Relaxed crystal structures

Mn3AlH (P4mm), relaxed in r2SCAN:
{"group": "P4mm", "cell": {"a": 3.802, "c": 3.843}, "sites": [["Mn", "1a", 0, 0, 0], ["Mn", "2c", 0.5, 0, 0.4988], ["Al", "1b", 0.5, 0.5, 0.9846], ["H", "1a", 0, 0, 0.5318]]}

Cu2MnAl (Fm-3m), relaxed in r2SCAN:
{"group": "Fm-3m", "cell": {"a": 5.907}, "sites": [["Mn", "4a", 0, 0, 0], ["Al", "4b", 0.5, 0.5, 0.5], ["Cu", "8c", 0.25, 0.25, 0.25]]}

Ni2MnAl (Fm-3m), relaxed in r2SCAN:
{"group": "Fm-3m", "cell": {"a": 5.766}, "sites": [["Mn", "4a", 0, 0, 0], ["Al", "4b", 0.5, 0.5, 0.5], ["Ni", "8c", 0.25, 0.25, 0.25]]}

MnAlGe (P4/nmm), relaxed in r2SCAN:
{"group": "P4/nmm", "origin": 1, "cell": {"a": 3.859, "c": 5.981}, "sites": [["Mn", "2a", 0, 0, 0], ["Al", "2c", 0, 0.5, 0.2997], ["Ge", "2c", 0, 0.5, 0.7182]]}

Rh2MnAl (Fm-3m), relaxed in r2SCAN:
{"group": "Fm-3m", "cell": {"a": 6.013}, "sites": [["Mn", "4a", 0, 0, 0], ["Al", "4b", 0.5, 0.5, 0.5], ["Rh", "8c", 0.25, 0.25, 0.25]]}

Mn2VAl (Fm-3m), relaxed in r2SCAN:
{"group": "Fm-3m", "cell": {"a": 6.055}, "sites": [["V", "4a", 0, 0, 0], ["Al", "4b", 0.5, 0.5, 0.5], ["Mn", "8c", 0.25, 0.25, 0.25]]}

Mn2NbAl (Fm-3m), relaxed in r2SCAN:
{"group": "Fm-3m", "cell": {"a": 6.22}, "sites": [["Nb", "4a", 0, 0, 0], ["Al", "4b", 0.5, 0.5, 0.5], ["Mn", "8c", 0.25, 0.25, 0.25]]}

Mn2TiAl (Fm-3m), relaxed in r2SCAN:
{"group": "Fm-3m", "cell": {"a": 5.985}, "sites": [["Ti", "4a", 0, 0, 0], ["Al", "4b", 0.5, 0.5, 0.5], ["Mn", "8c", 0.25, 0.25, 0.25]]}

Mn2HfAl (Fm-3m), relaxed in r2SCAN:
{"group": "Fm-3m", "cell": {"a": 6.287}, "sites": [["Hf", "4a", 0, 0, 0], ["Al", "4b", 0.5, 0.5, 0.5], ["Mn", "8c", 0.25, 0.25, 0.25]]}

Mn2WAl (Fm-3m), relaxed in r2SCAN:
{"group": "Fm-3m", "cell": {"a": 6.11}, "sites": [["W", "4a", 0, 0, 0], ["Al", "4b", 0.5, 0.5, 0.5], ["Mn", "8c", 0.25, 0.25, 0.25]]}

CaMnH3 (Pm-3m), relaxed in r2SCAN:
{"group": "Pm-3m", "cell": {"a": 3.662}, "sites": [["Ca", "1a", 0, 0, 0], ["Mn", "1b", 0.5, 0.5, 0.5], ["H", "3c", 0, 0.5, 0.5]]}

Mn2Cu5Al (P4/mmm), relaxed in r2SCAN:
{"group": "P4/mmm", "cell": {"a": 4.151, "c": 5.833}, "sites": [["Al", "1a", 0, 0, 0], ["Cu", "1d", 0.5, 0.5, 0.5], ["Mn", "1c", 0.5, 0.5, 0], ["Mn", "1b", 0, 0, 0.5], ["Cu", "4i", 0, 0.5, 0.2528]]}

Mn2Ni4Al2H (P4mm), relaxed in r2SCAN:
{"group": "P4mm", "cell": {"a": 3.766, "c": 6.908}, "sites": [["Al", "1a", 0, 0, 0.985], ["Mn", "1a", 0, 0, 0.5226], ["H", "1a", 0, 0, 0.261], ["Mn", "1b", 0.5, 0.5, 0.0032], ["Al", "1b", 0.5, 0.5, 0.5106], ["Ni", "2c", 0.5, 0, 0.2573], ["Ni", "2c", 0.5, 0, 0.7562]]}

MnNi3H (Pm-3m), relaxed in r2SCAN:
{"group": "Pm-3m", "cell": {"a": 3.608}, "sites": [["Ni", "3c", 0, 0.5, 0.5], ["Mn", "1a", 0, 0, 0], ["H", "1b", 0.5, 0.5, 0.5]]}

MnNi3H4 (Pm-3m), relaxed in r2SCAN:
{"group": "Pm-3m", "cell": {"a": 3.765}, "sites": [["Ni", "3c", 0, 0.5, 0.5], ["Mn", "1a", 0, 0, 0], ["H", "1b", 0.5, 0.5, 0.5], ["H", "3d", 0.5, 0, 0]]}

MnNi3H2 (P4/mmm), relaxed in r2SCAN:
{"group": "P4/mmm", "cell": {"a": 3.583, "c": 3.841}, "sites": [["Mn", "1a", 0, 0, 0], ["Ni", "1c", 0.5, 0.5, 0], ["Ni", "2e", 0, 0.5, 0.5], ["H", "1d", 0.5, 0.5, 0.5], ["H", "1b", 0, 0, 0.5]]}

MnNi6AlH2 (Fm-3m), relaxed in r2SCAN:
{"group": "Fm-3m", "cell": {"a": 7.189}, "sites": [["Mn", "4a", 0, 0, 0], ["Al", "4b", 0.5, 0.5, 0.5], ["Ni", "24d", 0, 0.25, 0.25], ["H", "8c", 0.25, 0.25, 0.25]]}

MnNi6AlH (F-43m), relaxed in r2SCAN:
{"group": "F-43m", "cell": {"a": 7.132}, "sites": [["Mn", "4a", 0, 0, 0], ["Al", "4b", 0.5, 0.5, 0.5], ["Ni", "24g", 0.997, 0.25, 0.25], ["H", "4c", 0.25, 0.25, 0.25]]}

MnNi6AlH (F-43m), relaxed in PBE:
{"group": "F-43m", "cell": {"a": 7.182}, "sites": [["Mn", "4a", 0, 0, 0], ["Al", "4b", 0.5, 0.5, 0.5], ["Ni", "24g", 0.9971, 0.25, 0.25], ["H", "4c", 0.25, 0.25, 0.25]]}

MnNi6AlH (P4mm), relaxed in r2SCAN:
{"group": "P4mm", "cell": {"a": 3.575, "c": 7.105}, "sites": [["Mn", "1a", 0, 0, 0], ["Al", "1a", 0, 0, 0.5096], ["Ni", "1b", 0.5, 0.5, 1.0004], ["Ni", "1b", 0.5, 0.5, 0.5115], ["Ni", "2c", 0.5, 0, 0.2581], ["Ni", "2c", 0.5, 0, 0.7535], ["H", "1b", 0.5, 0.5, 0.261]]}

MnNi6AlH (P4mm), relaxed in r2SCAN:
{"group": "P4mm", "cell": {"a": 3.57, "c": 14.203}, "sites": [["Al", "1a", 0, 0, 0], ["Al", "1a", 0, 0, 0.2524], ["Mn", "1a", 0, 0, 0.5078], ["Mn", "1a", 0, 0, 0.7547], ["Ni", "1b", 0.5, 0.5, 0.9995], ["Ni", "1b", 0.5, 0.5, 0.2521], ["Ni", "1b", 0.5, 0.5, 0.5063], ["Ni", "1b", 0.5, 0.5, 0.7551], ["Ni", "2c", 0.5, 0, 0.1263], ["Ni", "2c", 0.5, 0, 0.3786], ["Ni", "2c", 0.5, 0, 0.6309], ["Ni", "2c", 0.5, 0, 0.878], ["H", "1b", 0.5, 0.5, 0.1253], ["H", "1b", 0.5, 0.5, 0.3758]]}
